Relaxed structures from a DFT study of cyclo[C(CH2CH3)CH2CH2CH2CH] adsorbed on Ru(0001)

They can include metastable forms and reference structures, such as a clean host or a free molecule. Learned potentials proposed many of the starting structures, and made any amorphous part.

A slab (C7H12Ru64), relaxed in rev-vdW-DF2 with the first 32 atoms held:
83
Lattice="10.8425 0 0 -5.4212 9.3898 0 0 0 25" pbc="T T F"
Ru 0 1.565 6
Ru 2.711 1.565 6
Ru 5.421 1.565 6
Ru 8.132 1.565 6
Ru -1.355 3.912 6
Ru 1.355 3.912 6
Ru 4.066 3.912 6
Ru 6.777 3.912 6
Ru -2.711 6.26 6
Ru 0 6.26 6
Ru 2.711 6.26 6
Ru 5.421 6.26 6
Ru -4.066 8.607 6
Ru -1.355 8.607 6
Ru 1.355 8.607 6
Ru 4.066 8.607 6
Ru 1.355 0.783 8.138
Ru 4.066 0.783 8.138
Ru 6.777 0.783 8.138
Ru 9.487 0.783 8.138
Ru 0 3.13 8.138
Ru 2.711 3.13 8.138
Ru 5.421 3.13 8.138
Ru 8.132 3.13 8.138
Ru -1.355 5.477 8.138
Ru 1.355 5.477 8.138
Ru 4.066 5.477 8.138
Ru 6.777 5.477 8.138
Ru -2.711 7.825 8.138
Ru 0 7.825 8.138
Ru 2.711 7.825 8.138
Ru 5.421 7.825 8.138
Ru -1.351 3.909 10.244
Ru 0.007 1.556 10.267
Ru 2.717 1.564 10.258
Ru 5.429 1.565 10.267
Ru 8.132 1.559 10.271
Ru 1.363 3.91 10.267
Ru 4.072 3.908 10.267
Ru 6.791 3.908 10.28
Ru -2.685 6.254 10.272
Ru -0.006 6.257 10.276
Ru 2.719 6.255 10.275
Ru 5.42 6.255 10.271
Ru -4.06 8.61 10.269
Ru -1.345 8.602 10.267
Ru 1.356 8.605 10.278
Ru 4.074 8.605 10.273
Ru 9.486 0.746 12.323
Ru 1.362 0.782 12.316
Ru 4.067 0.796 12.328
Ru 6.777 0.78 12.334
Ru 0.019 3.107 12.337
Ru 2.742 3.123 12.32
Ru 5.407 3.125 12.328
Ru 1.383 5.494 12.325
Ru 4.057 5.471 12.33
Ru 6.747 5.499 12.326
Ru 0.016 7.841 12.334
Ru 2.714 7.829 12.332
Ru 5.405 7.835 12.318
Ru -2.706 7.856 12.326
Ru 8.129 3.111 12.367
Ru -1.377 5.505 12.476
C -1.558 4.134 14.189
H 0.412 2.913 14.275
H 8.368 3.452 14.306
H 6.87 5.593 14.417
H 1.176 5.179 14.568
C -1.782 5.503 14.639
H -2.989 8.04 14.57
C -0.293 3.593 14.862
C -3.154 5.92 15.123
C 0.454 4.839 15.351
H -0.263 6.925 15.393
C -3.299 7.401 15.431
C -0.631 5.9 15.562
H -0.596 2.921 15.687
H -4.341 7.668 15.66
H 7.456 5.336 16.039
H 1.064 4.647 16.245
H -2.659 7.7 16.275
H -1.001 5.858 16.607

A slab (C7H12Ru64), relaxed in rev-vdW-DF2 with the first 32 atoms held:
83
Lattice="10.8425 0 0 -5.4212 9.3898 0 0 0 25" pbc="T T F"
Ru 0 1.565 6
Ru 2.711 1.565 6
Ru 5.421 1.565 6
Ru 8.132 1.565 6
Ru -1.355 3.912 6
Ru 1.355 3.912 6
Ru 4.066 3.912 6
Ru 6.777 3.912 6
Ru -2.711 6.26 6
Ru 0 6.26 6
Ru 2.711 6.26 6
Ru 5.421 6.26 6
Ru -4.066 8.607 6
Ru -1.355 8.607 6
Ru 1.355 8.607 6
Ru 4.066 8.607 6
Ru 1.355 0.783 8.138
Ru 4.066 0.783 8.138
Ru 6.777 0.783 8.138
Ru 9.487 0.783 8.138
Ru 0 3.13 8.138
Ru 2.711 3.13 8.138
Ru 5.421 3.13 8.138
Ru 8.132 3.13 8.138
Ru -1.355 5.477 8.138
Ru 1.355 5.477 8.138
Ru 4.066 5.477 8.138
Ru 6.777 5.477 8.138
Ru -2.711 7.825 8.138
Ru 0 7.825 8.138
Ru 2.711 7.825 8.138
Ru 5.421 7.825 8.138
Ru 1.36 3.913 10.247
Ru 0.009 1.556 10.268
Ru 2.72 1.571 10.27
Ru 5.428 1.557 10.266
Ru 8.142 1.561 10.257
Ru -1.353 3.908 10.267
Ru 4.057 3.901 10.274
Ru 6.792 3.907 10.274
Ru -2.702 6.255 10.271
Ru 0.009 6.262 10.271
Ru 2.717 6.254 10.273
Ru 5.429 6.256 10.269
Ru -4.06 8.604 10.273
Ru -1.343 8.604 10.278
Ru 1.363 8.604 10.265
Ru 4.073 8.606 10.273
Ru 1.369 0.737 12.325
Ru 4.08 0.76 12.324
Ru 6.792 0.778 12.329
Ru 9.478 0.761 12.324
Ru 5.443 3.118 12.328
Ru 8.125 3.124 12.318
Ru -1.385 5.5 12.32
Ru 4.108 5.503 12.324
Ru 6.791 5.482 12.323
Ru -2.703 7.826 12.328
Ru 0.004 7.825 12.333
Ru 2.719 7.832 12.327
Ru 5.424 7.827 12.334
Ru -0.025 3.128 12.37
Ru 2.739 3.132 12.431
Ru 1.358 5.514 12.37
C 1.492 4.019 14.142
H -0.498 2.793 14.172
H 1.571 5.153 14.306
H 5.595 3.131 14.496
C 2.69 3.287 14.592
H 2.082 1.171 14.673
C 0.245 3.427 14.806
H 3.944 5.043 14.753
H -0.404 4.222 15.201
C 2.179 2.049 15.347
C 3.779 4.082 15.292
C 5.108 3.37 15.474
C 0.795 2.46 15.872
H 5.002 2.408 15.996
H 5.829 3.996 16.019
H 0.131 1.603 16.059
H 2.864 1.734 16.15
H 3.396 4.373 16.294
H 0.9 3.019 16.817

A slab (C7H12Ru64), relaxed in rev-vdW-DF2 with the first 32 atoms held:
83
Lattice="10.8425 0 0 -5.4212 9.3898 0 0 0 25" pbc="T T F"
Ru 0 1.565 6
Ru 2.711 1.565 6
Ru 5.421 1.565 6
Ru 8.132 1.565 6
Ru -1.355 3.912 6
Ru 1.355 3.912 6
Ru 4.066 3.912 6
Ru 6.777 3.912 6
Ru -2.711 6.26 6
Ru 0 6.26 6
Ru 2.711 6.26 6
Ru 5.421 6.26 6
Ru -4.066 8.607 6
Ru -1.355 8.607 6
Ru 1.355 8.607 6
Ru 4.066 8.607 6
Ru 1.355 0.783 8.138
Ru 4.066 0.783 8.138
Ru 6.777 0.783 8.138
Ru 9.487 0.783 8.138
Ru 0 3.13 8.138
Ru 2.711 3.13 8.138
Ru 5.421 3.13 8.138
Ru 8.132 3.13 8.138
Ru -1.355 5.477 8.138
Ru 1.355 5.477 8.138
Ru 4.066 5.477 8.138
Ru 6.777 5.477 8.138
Ru -2.711 7.825 8.138
Ru 0 7.825 8.138
Ru 2.711 7.825 8.138
Ru 5.421 7.825 8.138
Ru 0.004 1.565 10.267
Ru 2.724 1.565 10.275
Ru 5.432 1.556 10.274
Ru 8.136 1.565 10.274
Ru -1.348 3.906 10.268
Ru 1.36 3.907 10.264
Ru 4.069 3.911 10.279
Ru 6.788 3.912 10.276
Ru -2.711 6.263 10.269
Ru 0.006 6.256 10.262
Ru 2.721 6.253 10.26
Ru 5.428 6.265 10.261
Ru -4.063 8.6 10.254
Ru -1.344 8.602 10.269
Ru 1.356 8.602 10.276
Ru 4.085 8.602 10.271
Ru 1.381 0.798 12.335
Ru 4.101 0.787 12.323
Ru 6.764 0.79 12.33
Ru 2.719 3.143 12.327
Ru 5.424 3.123 12.332
Ru 8.133 3.138 12.334
Ru 0 3.165 12.324
Ru 4.074 5.446 12.318
Ru -1.349 5.474 12.331
Ru 1.343 5.458 12.321
Ru 6.782 5.468 12.328
Ru -2.691 7.801 12.326
Ru -0.017 7.821 12.329
Ru 2.674 7.803 12.328
Ru 9.489 0.799 12.361
Ru 5.381 7.822 12.47
C 5.206 9.173 14.214
H 9.737 0.495 14.322
H 1.78 0.933 14.316
H 2.749 7.76 14.313
C 4.935 7.8 14.617
H -2.925 8.041 14.557
C 1.064 0.265 14.897
C 3.541 7.397 15.042
H 3.441 6.299 15.063
H 6.421 6.301 15.26
C -3.649 8.368 15.344
C 6.083 7.321 15.506
H 0.788 0.919 15.745
H -3.044 8.511 16.251
H 3.14 9.107 16.344
C 3.087 8.008 16.377
H 5.738 7.3 16.556
H 2.047 7.724 16.588
H 3.71 7.655 17.211

A slab (C7H12Ru64), relaxed in rev-vdW-DF2 with the first 32 atoms held:
83
Lattice="10.8425 0 0 -5.4212 9.3898 0 0 0 25" pbc="T T F"
Ru 0 1.565 6
Ru 2.711 1.565 6
Ru 5.421 1.565 6
Ru 8.132 1.565 6
Ru -1.355 3.912 6
Ru 1.355 3.912 6
Ru 4.066 3.912 6
Ru 6.777 3.912 6
Ru -2.711 6.26 6
Ru 0 6.26 6
Ru 2.711 6.26 6
Ru 5.421 6.26 6
Ru -4.066 8.607 6
Ru -1.355 8.607 6
Ru 1.355 8.607 6
Ru 4.066 8.607 6
Ru 1.355 0.783 8.138
Ru 4.066 0.783 8.138
Ru 6.777 0.783 8.138
Ru 9.487 0.783 8.138
Ru 0 3.13 8.138
Ru 2.711 3.13 8.138
Ru 5.421 3.13 8.138
Ru 8.132 3.13 8.138
Ru -1.355 5.477 8.138
Ru 1.355 5.477 8.138
Ru 4.066 5.477 8.138
Ru 6.777 5.477 8.138
Ru -2.711 7.825 8.138
Ru 0 7.825 8.138
Ru 2.711 7.825 8.138
Ru 5.421 7.825 8.138
Ru 0.011 1.559 10.268
Ru 2.709 1.574 10.275
Ru 5.427 1.563 10.263
Ru 8.136 1.559 10.264
Ru -1.352 3.904 10.276
Ru 1.376 3.9 10.272
Ru 4.065 3.906 10.251
Ru 6.785 3.906 10.279
Ru 2.719 6.248 10.271
Ru -2.707 6.254 10.27
Ru 0.003 6.263 10.267
Ru 5.421 6.255 10.277
Ru -4.061 8.606 10.275
Ru -1.347 8.597 10.27
Ru 1.361 8.605 10.26
Ru 4.071 8.605 10.269
Ru 1.352 0.75 12.328
Ru 4.08 0.756 12.319
Ru 6.8 0.768 12.324
Ru 9.476 0.772 12.329
Ru -0.011 3.138 12.338
Ru 5.443 3.137 12.329
Ru 8.125 3.121 12.329
Ru -1.376 5.488 12.319
Ru 1.345 5.513 12.321
Ru 4.083 5.482 12.332
Ru 6.786 5.484 12.331
Ru -2.712 7.81 12.326
Ru 0.006 7.825 12.323
Ru 2.71 7.836 12.327
Ru 5.418 7.819 12.333
Ru 2.683 3.113 12.518
H 4.281 0.764 14.359
H -0.041 3.278 14.357
H 5.479 2.858 14.536
C 3.366 3.631 14.549
H 1.242 5.604 14.538
C 2.138 2.892 14.672
H 3.39 4.716 14.722
H 1.91 0.683 14.885
C 4.521 2.822 15.119
C 0.81 3.505 15.078
C 3.975 1.394 15.244
C 2.456 1.544 15.322
C 0.824 4.994 15.375
H -0.189 5.379 15.557
H 0.443 2.963 15.972
H 4.404 0.837 16.09
H 4.795 3.236 16.109
H 1.458 5.215 16.249
H 2.135 1.604 16.382

A slab (C7H12Ru64), relaxed in rev-vdW-DF2 with the first 32 atoms held:
83
Lattice="10.8425 0 0 -5.4212 9.3898 0 0 0 25" pbc="T T F"
Ru 0 1.565 6
Ru 2.711 1.565 6
Ru 5.421 1.565 6
Ru 8.132 1.565 6
Ru -1.355 3.912 6
Ru 1.355 3.912 6
Ru 4.066 3.912 6
Ru 6.777 3.912 6
Ru -2.711 6.26 6
Ru 0 6.26 6
Ru 2.711 6.26 6
Ru 5.421 6.26 6
Ru -4.066 8.607 6
Ru -1.355 8.607 6
Ru 1.355 8.607 6
Ru 4.066 8.607 6
Ru 1.355 0.783 8.138
Ru 4.066 0.783 8.138
Ru 6.777 0.783 8.138
Ru 9.487 0.783 8.138
Ru 0 3.13 8.138
Ru 2.711 3.13 8.138
Ru 5.421 3.13 8.138
Ru 8.132 3.13 8.138
Ru -1.355 5.477 8.138
Ru 1.355 5.477 8.138
Ru 4.066 5.477 8.138
Ru 6.777 5.477 8.138
Ru -2.711 7.825 8.138
Ru 0 7.825 8.138
Ru 2.711 7.825 8.138
Ru 5.421 7.825 8.138
Ru 5.428 6.255 10.242
Ru 0.01 1.557 10.262
Ru 2.718 1.561 10.268
Ru 5.425 1.55 10.269
Ru 8.143 1.561 10.27
Ru -1.351 3.911 10.266
Ru 1.369 3.907 10.267
Ru 4.072 3.915 10.28
Ru 6.791 3.924 10.267
Ru -2.711 6.248 10.275
Ru 0.009 6.249 10.278
Ru 2.711 6.251 10.274
Ru -4.056 8.604 10.266
Ru -1.35 8.602 10.276
Ru 1.366 8.604 10.273
Ru 4.07 8.605 10.269
Ru 1.369 0.808 12.324
Ru 4.06 0.766 12.329
Ru 6.788 0.76 12.32
Ru 9.486 0.789 12.323
Ru 0.007 3.121 12.33
Ru 2.699 3.115 12.33
Ru 5.428 3.084 12.321
Ru 8.168 3.118 12.317
Ru -1.335 5.47 12.33
Ru 1.357 5.471 12.334
Ru -2.679 7.834 12.327
Ru 0.009 7.822 12.331
Ru 2.687 7.834 12.324
Ru 5.418 7.85 12.339
Ru 4.051 5.482 12.367
Ru 6.784 5.433 12.468
C 5.519 5.94 14.201
H 5.496 3.137 14.315
H 4.459 5.514 14.307
H 5.497 8.246 14.308
C 6.576 5.03 14.619
H -3.009 7.74 14.565
C 5.722 7.291 14.887
H 7.123 2.972 15.028
C 6.228 3.618 15.036
H -2.238 5.583 15.285
C -3.656 7.275 15.348
C -3.295 5.793 15.518
H 5.008 7.37 15.728
H -3.492 7.875 16.255
C 5.502 3.518 16.386
H 4.591 4.135 16.389
H 5.207 2.476 16.579
H 7.384 5.485 16.567
H 6.147 3.845 17.214
